Relaxed structures: amorphous Zn50W20Si19Ge11 oxide

A learned potential made each cell by melting and quenching, and DFT then relaxed it at 0 K.

A cell of the glass, with its volume free (Ge4O65Si7W8Zn19), relaxed in r2SCAN+rVV10:
103
Lattice="10.973 0 0 0 10.973 0 0 0 10.973" pbc="T T T"
O 4.503 7.378 0.006
O 9.826 0.425 0.085
O 4.716 1.252 0.107
W 9.977 9.539 0.094
O 8.55 5.938 0.297
Si 5.88 8.159 0.438
Si 6.01 0.267 0.491
Zn 2.364 1.433 0.463
O 8.813 2.842 0.598
Zn 5.051 3.294 0.699
O 5.543 9.7 0.825
Si 9.931 1.766 1.023
O 0.453 2.358 0.951
W 1.16 4.315 1.065
O 2.408 5.59 1.187
O 8.93 8.736 1.202
O 2.834 8.934 1.415
O 6.521 4.376 1.489
Ge 7.433 5.865 1.658
Zn 3.464 7.063 1.716
O 6.421 7.322 1.739
O 6.794 0.866 1.786
O 0.155 10.011 1.814
Zn 7.48 2.74 2.128
O 10.88 4.768 2.24
O 2.353 0.74 2.261
O 9.473 1.4 2.546
O 4.801 2.447 2.49
Ge 2.99 10.164 2.646
O 2.123 3.376 2.677
O 0.128 7.588 2.952
O 8.199 5.841 3.241
Zn 5.621 0.862 3.403
W 0.218 9.282 3.429
O 4.531 10.264 3.384
Ge 3.654 3.22 3.524
Zn 10.103 6.008 3.464
O 3.96 7.176 3.612
Zn 1.407 1.811 3.885
O 4.535 4.657 3.936
O 1.961 9.4 3.946
Si 9.829 1.245 4.118
O 7.545 3.121 4.061
O 0.139 0.228 4.189
Zn 5.035 8.647 4.281
O 9.677 9.224 4.547
Zn 7.162 4.966 4.689
Si 4.29 6.032 4.733
O 6.712 9.431 4.731
O 10.537 2.548 4.765
O 8.489 0.69 4.888
O 3.067 2.275 4.883
O 5.755 1.221 5.344
O 5.789 6.4 5.302
O 10.537 6.476 5.316
Ge 7.244 2.144 5.508
W 8.194 9.544 5.672
O 3.145 5.815 5.855
O 3.876 8.908 5.93
Zn 4.029 1.577 6.45
O 6.315 3.654 6.388
O 8.437 5.2 6.366
O 8.248 7.912 6.371
Zn 10.296 2.574 6.713
O 2.448 0.376 6.863
O 8.35 2.452 6.892
W 10.13 5.752 6.874
Zn 6.656 6.9 6.938
O 0.148 4.305 6.958
O 7.957 10.467 7.174
Si 2.7 6.083 7.406
O 1.222 6.73 7.459
W 4.273 9.132 7.615
O 5.977 8.511 7.822
O 0.269 9.756 7.773
O 4.848 10.839 7.802
W 7.361 3.932 7.949
O 0.216 1.549 8.05
O 3.907 7.023 8.032
W 1.304 0.165 8.198
O 2.708 4.737 8.31
O 3.829 2.381 8.359
O 6.644 5.633 8.424
O 9.793 6.807 8.401
O 9.031 4.204 8.645
Zn 0.418 8.006 8.628
O 2.784 9.228 8.726
Zn 7.292 9.744 8.895
Zn 5.319 1.315 9.109
O 6.616 2.861 9.108
Si 3.361 3.633 9.298
Zn 4.967 6.165 9.505
O 9.12 9.209 9.526
Zn 8.417 7.07 9.718
O 1.811 0.206 9.997
O 6.789 0.215 10.038
O 4.608 4.354 10.095
O 6.863 8.078 10.147
Zn 9.387 4.34 10.535
O 0.503 8.544 10.546
O 2.458 3.185 10.601
O 0.285 4.814 10.565
Zn 2.396 9.28 10.609

A cell of the glass, with its volume free (Ge4O65Si7W8Zn19), relaxed in r2SCAN+rVV10:
103
Lattice="11.0769 0 0 0 11.0769 0 0 0 11.0769" pbc="T T T"
O 9.765 2.016 0.04
Zn 2.77 0.832 0.088
O 5.232 3.097 0.099
O 9.576 4.936 0.247
O 1.719 8.891 0.166
W 8.336 8.563 0.299
O 4.066 7.66 0.438
O 1.701 6.318 0.557
O 7.503 0.791 0.653
O 9.357 10.113 0.702
Si 1.794 4.729 0.869
O 6.72 9.001 0.895
O 9.344 7.502 1.306
Si 4.335 3.199 1.443
O 3.306 4.455 1.365
Zn 4.85 9.249 1.439
O 1.497 0.142 1.451
O 3.532 1.821 1.576
Si 1.733 9.631 1.614
O 7.577 3.454 1.727
O 6.171 5.878 1.766
Zn 10.188 5.788 1.902
O 0.648 4.434 1.968
W 7.724 1.637 2.179
O 3.131 9.343 2.359
O 0.506 9.001 2.517
O 9.337 1.162 2.764
O 5.198 3.522 2.788
W 6.93 4.81 2.926
Zn 2.52 0.972 3.034
O 6.398 1.089 3.215
O 8.521 5.639 3.242
Zn 10.107 10.476 3.296
O 5.59 9.302 3.438
O 11.068 6.497 3.622
O 8.228 10.025 3.635
Zn 0.949 4.555 3.919
Si 0.446 8.043 3.864
O 1.772 2.614 4.135
O 7.931 3.124 4.153
O 0.538 0.2 4.266
Zn 3.664 9.369 4.315
Zn 4.228 4.188 4.374
O 2.715 5.347 4.414
O 3.44 0.166 4.466
O 6.075 5.16 4.491
Zn 9.131 6.966 4.594
O 1.888 8.101 4.605
O 10.27 8.758 4.606
W 6.914 9.465 4.64
Zn 5.058 1.07 4.788
O 7.261 7.688 4.932
O 10.692 3.458 5.093
W 0.597 1.705 5.228
Ge 2.847 6.786 5.418
O 4.346 7.7 5.384
O 4.529 2.743 5.675
W 8.793 2.945 5.692
O 6.119 10.769 5.676
O 9.825 1.355 5.771
Zn 5.913 6.531 5.976
O 8.644 4.592 6.5
O 9.698 6.973 6.473
Zn 9.909 9.051 6.607
O 7.58 2.09 6.654
O 8.036 9.589 6.671
O 1.426 1.412 6.761
O 4.613 5.276 6.839
O 2.101 6.591 6.957
Ge 4.422 3.56 7.194
Zn 7.319 0.281 7.349
Si 8.75 6.006 7.329
O 0.423 9.513 7.429
O 7.238 6.589 7.491
Zn 1.594 8.19 7.918
O 2.813 3.841 7.99
Zn 7.381 8.439 8.129
O 3.032 9.895 8.198
Zn 1.244 11.06 8.213
O 5.532 0.26 8.316
Zn 3.431 5.886 8.367
O 5.393 2.969 8.508
O 0.009 3.072 8.573
O 9.359 5.737 8.805
O 5.567 8.601 8.918
Ge 1.672 2.917 8.973
O 8.3 0.568 9.058
W 4.579 10.083 9.078
O 2.335 1.346 9.382
O 2.572 7.3 9.357
O 8.631 8.827 9.606
O 10.938 0.019 9.688
Si 5.677 3.881 9.824
O 4.841 5.275 9.752
O 7.281 4.117 9.868
Ge 8.35 5.444 10.212
Zn 10.491 3.603 10.312
W 9.403 0.423 10.427
O 1.519 3.823 10.6
O 7.399 6.84 10.644
O 4.257 10.513 10.827
Si 2.554 7.522 10.946
Zn 5.503 6.552 11.052
